Relaxed structures from a DFT study of Al substituting for Sc at the Σ5 (310)[001] symmetric tilt grain boundary in L12 Al3Sc

They can include metastable forms and reference structures, such as a clean host or a free molecule. Learned potentials proposed many of the starting structures, and made any amorphous part.

A slab (132 Al and 44 Sc atoms), relaxed in r2SCAN with the first 24 atoms held:
176
Lattice="8.1732 0 0 4.0866 12.923 0 0 0 42.1" pbc="T T F"
Al 3.065 2.261 19.645
Al 7.152 2.261 19.645
Al 3.065 8.894 19.55
Al 7.152 8.894 19.55
Sc 5.108 10.706 20.662
Sc 9.195 10.706 20.662
Al 7.152 12.741 20.888
Al 11.238 12.741 20.888
Sc 5.108 3.992 20.997
Sc 9.195 3.992 20.997
Al 3.065 6.126 21.046
Al 7.152 6.126 21.046
Al 3.065 8.679 22.084
Al 7.152 8.679 22.084
Al 3.065 2.187 22.296
Al 7.152 2.187 22.296
Al 5.108 6.667 22.637
Al 9.195 6.667 22.637
Al 1.022 0.276 22.675
Al 5.108 0.276 22.675
Al 3.065 4.716 23.289
Al 7.152 4.716 23.289
Sc 7.152 11.261 23.374
Sc 11.238 11.261 23.374
Al 5.109 6.753 6.491
Al 9.195 6.753 6.491
Sc 3.065 8.954 6.644
Sc 7.151 8.954 6.644
Al 5.106 4.304 7.472
Al 9.191 4.304 7.472
Al 5.11 10.809 7.558
Al 9.197 10.808 7.558
Al 7.153 12.479 8.044
Al 11.239 12.48 8.043
Al 3.066 6.318 8.166
Al 7.153 6.318 8.166
Sc 1.024 1.64 8.602
Sc 5.112 1.64 8.602
Al 5.105 8.259 8.772
Al 9.192 8.259 8.772
Al 3.063 3.641 9.273
Al 7.15 3.642 9.275
Al 7.153 10.039 9.409
Al 11.24 10.039 9.41
Al 5.109 11.983 10.044
Al 9.195 11.983 10.043
Sc 5.109 5.614 10.132
Sc 9.196 5.614 10.132
Al 3.066 1.015 10.596
Al 7.152 1.014 10.597
Al 3.067 7.521 10.749
Al 7.153 7.522 10.749
Al 1.024 2.97 11.281
Al 5.111 2.97 11.281
Sc 5.109 9.422 11.465
Sc 9.196 9.422 11.465
Al 3.066 4.886 12.005
Al 7.153 4.886 12.005
Al 7.153 11.376 11.989
Al 11.24 11.376 11.99
Sc 1.023 0.384 12.593
Sc 5.11 0.384 12.593
Al 5.11 6.84 12.705
Al 9.196 6.84 12.705
Al 3.066 2.326 13.251
Al 7.153 2.326 13.251
Al 3.065 8.788 13.362
Al 7.151 8.789 13.362
Sc 5.11 4.254 13.962
Sc 9.196 4.254 13.962
Al 5.11 10.74 13.973
Al 9.197 10.74 13.973
Al 3.067 6.197 14.62
Al 7.153 6.197 14.62
Al 7.153 12.672 14.569
Al 11.24 12.672 14.569
Al 1.022 1.681 15.207
Al 5.109 1.681 15.207
Sc 5.109 8.146 15.29
Sc 9.196 8.146 15.29
Al 3.066 3.629 15.895
Al 7.153 3.629 15.895
Al 7.153 10.09 15.928
Al 11.239 10.09 15.927
Sc 5.109 12.042 16.529
Sc 9.196 12.042 16.529
Al 5.109 5.565 16.605
Al 9.196 5.565 16.605
Al 3.065 1.032 17.147
Al 7.152 1.032 17.147
Al 3.065 7.46 17.227
Al 7.152 7.46 17.227
Sc 1.022 2.965 17.762
Sc 5.109 2.965 17.762
Al 5.109 9.494 17.878
Al 9.196 9.494 17.878
Al 7.153 11.412 18.507
Al 11.239 11.412 18.507
Al 3.066 4.864 18.619
Al 7.153 4.864 18.619
Al 1.022 0.453 19.176
Al 5.109 0.453 19.176
Sc 5.109 6.908 19.226
Sc 9.195 6.908 19.226
Al 1.021 2.923 23.929
Al 5.107 2.923 23.929
Al 5.109 9.308 23.863
Al 9.196 9.308 23.864
Sc 3.065 7.354 24.644
Sc 7.151 7.354 24.644
Al 3.064 0.916 24.686
Al 7.151 0.916 24.686
Al 5.108 5.43 25.287
Al 9.194 5.43 25.287
Al 5.109 11.904 25.281
Al 9.196 11.904 25.281
Al 7.152 9.946 25.919
Al 11.239 9.946 25.919
Sc 3.063 3.516 25.958
Sc 7.15 3.516 25.958
Al 1.021 1.565 26.587
Al 5.107 1.565 26.587
Al 5.108 8.012 26.575
Al 9.195 8.012 26.575
Al 3.063 6.08 27.248
Al 7.15 6.08 27.248
Sc 7.152 12.541 27.221
Sc 11.238 12.541 27.221
Al 5.107 4.146 27.903
Al 9.193 4.146 27.903
Al 5.108 10.597 27.869
Al 9.194 10.597 27.869
Al 3.064 2.208 28.544
Al 7.15 2.208 28.544
Sc 3.065 8.655 28.533
Sc 7.151 8.655 28.533
Al 1.022 0.277 29.169
Al 5.109 0.277 29.169
Al 5.108 6.727 29.18
Al 9.194 6.727 29.18
Al 7.152 11.25 29.813
Al 11.238 11.25 29.813
Sc 3.064 4.791 29.867
Sc 7.151 4.791 29.867
Al 1.022 2.85 30.499
Al 5.109 2.85 30.499
Al 5.108 9.302 30.47
Al 9.194 9.302 30.47
Sc 3.065 0.908 31.114
Sc 7.151 0.908 31.114
Al 3.064 7.376 31.181
Al 7.151 7.376 31.181
Al 5.109 11.907 31.744
Al 9.195 11.907 31.744
Al 5.108 5.422 31.834
Al 9.195 5.422 31.834
Sc 7.152 9.974 32.37
Sc 11.239 9.974 32.37
Al 3.064 3.472 32.478
Al 7.151 3.472 32.478
Al 1.022 1.52 33.117
Al 5.108 1.52 33.117
Al 5.107 8.034 33.09
Al 9.194 8.034 33.09
Sc 3.064 6.076 33.779
Sc 7.151 6.076 33.779
Al 7.152 12.477 33.857
Al 11.238 12.477 33.857
Al 5.108 4.102 34.297
Al 9.194 4.102 34.297
Al 5.11 10.725 34.256
Al 9.197 10.725 34.256
Sc 3.064 2.188 35.085
Sc 7.151 2.188 35.085
Al 1.02 0.213 35.593
Al 5.106 0.213 35.593
